Relaxed crystal structures

Tl2SiSe3 (P-1), relaxed in r2SCAN+rVV10:
{"group": "P-1", "cell": {"a": 6.878, "b": 7.56, "c": 8.894, "alpha": 84.77, "beta": 114.55, "gamma": 124.03}, "sites": [["Tl", "2i", 0.3396, 0.5597, 0.1686], ["Tl", "2i", 0.8198, 0.1784, 0.3952], ["Si", "2i", 0.0669, -0.0463, 0.1814], ["Se", "2i", 0.2322, 0.9733, 0.9946], ["Se", "2i", 0.3658, 0.2151, 0.41], ["Se", "2i", 0.8605, 0.6146, 0.23]]}

Si4Se3 (R-3), relaxed in r2SCAN+rVV10:
{"group": "R-3", "cell": {"a": 6.711, "c": 25.99}, "sites": [["Si", "6c", 0, 0, 0.0451], ["Si", "18f", 0.3294, -0.0016, 0.1523], ["Se", "18f", 0.329, -0.0083, 0.0636]]}

WSiSe4 (Pca21), relaxed in r2SCAN+rVV10:
{"group": "Pca2_1", "cell": {"a": 6.554, "b": 16.883, "c": 5.784}, "sites": [["W", "4a", 0.1247, 0.0005, 0], ["Se", "4a", 0.1247, 0.0987, 0.3331], ["Se", "4a", 0.1263, 0.9018, 0.3312], ["Si", "4a", 0.2504, 0.3657, 0.2805], ["Se", "4a", 0.4439, 0.2938, 0.5309], ["Se", "4a", 0.0509, 0.4359, 0.5302]]}

Ga2SiHSe2 (P-3m1), relaxed in r2SCAN+rVV10:
{"group": "P-3m1", "cell": {"a": 3.786, "c": 21.239}, "sites": [["Se", "2d", "1/3", "2/3", 0.0777], ["Ga", "2d", "2/3", "1/3", 0.1316], ["Ga", "2d", "2/3", "1/3", 0.2461], ["Se", "2d", "1/3", "2/3", 0.3], ["H", "2d", "2/3", "1/3", 0.412], ["Si", "2d", "2/3", "1/3", 0.4823]]}

Ga2SiAsSe2 (P3m1), relaxed in r2SCAN+rVV10:
{"group": "P3m1", "cell": {"a": 3.718, "c": 23.988}, "sites": [["Si", "1b", "1/3", "2/3", 0.0493], ["Si", "1b", "1/3", "2/3", 0.9512], ["As", "1a", 0, 0, 0.0936], ["As", "1a", 0, 0, 0.907], ["Se", "1b", "1/3", "2/3", 0.2329], ["Ga", "1c", "2/3", "1/3", 0.2818], ["Ga", "1c", "2/3", "1/3", 0.3831], ["Se", "1b", "1/3", "2/3", 0.4321], ["Se", "1c", "2/3", "1/3", 0.5699], ["Ga", "1a", 0, 0, 0.6188], ["Ga", "1a", 0, 0, 0.7201], ["Se", "1c", "2/3", "1/3", 0.7691]]}

Ga3Si2HSe3 (P-3m1), relaxed in r2SCAN+rVV10:
{"group": "P-3m1", "cell": {"a": 3.79, "c": 32.13}, "sites": [["Se", "2d", "1/3", "2/3", 0.0513], ["Ga", "2d", "2/3", "1/3", 0.0869], ["Ga", "2d", "2/3", "1/3", 0.1626], ["Se", "2d", "1/3", "2/3", 0.1981], ["Se", "2d", "2/3", "1/3", 0.3001], ["Ga", "2c", 0, 0, 0.3355], ["Si", "2c", 0, 0, 0.4097], ["Si", "2d", "1/3", "2/3", 0.4339], ["H", "2d", "1/3", "2/3", 0.4804]]}

Ga3Si2HSe3 (P-3m1), relaxed in r2SCAN+D4:
{"group": "P-3m1", "cell": {"a": 3.789, "c": 32.282}, "sites": [["Se", "2d", "1/3", "2/3", 0.0517], ["Ga", "2d", "2/3", "1/3", 0.087], ["Ga", "2d", "2/3", "1/3", 0.1623], ["Se", "2d", "1/3", "2/3", 0.1976], ["Se", "2d", "2/3", "1/3", 0.3005], ["Ga", "2c", 0, 0, 0.3357], ["Si", "2c", 0, 0, 0.4095], ["Si", "2d", "1/3", "2/3", 0.4335], ["H", "2d", "1/3", "2/3", 0.4797]]}
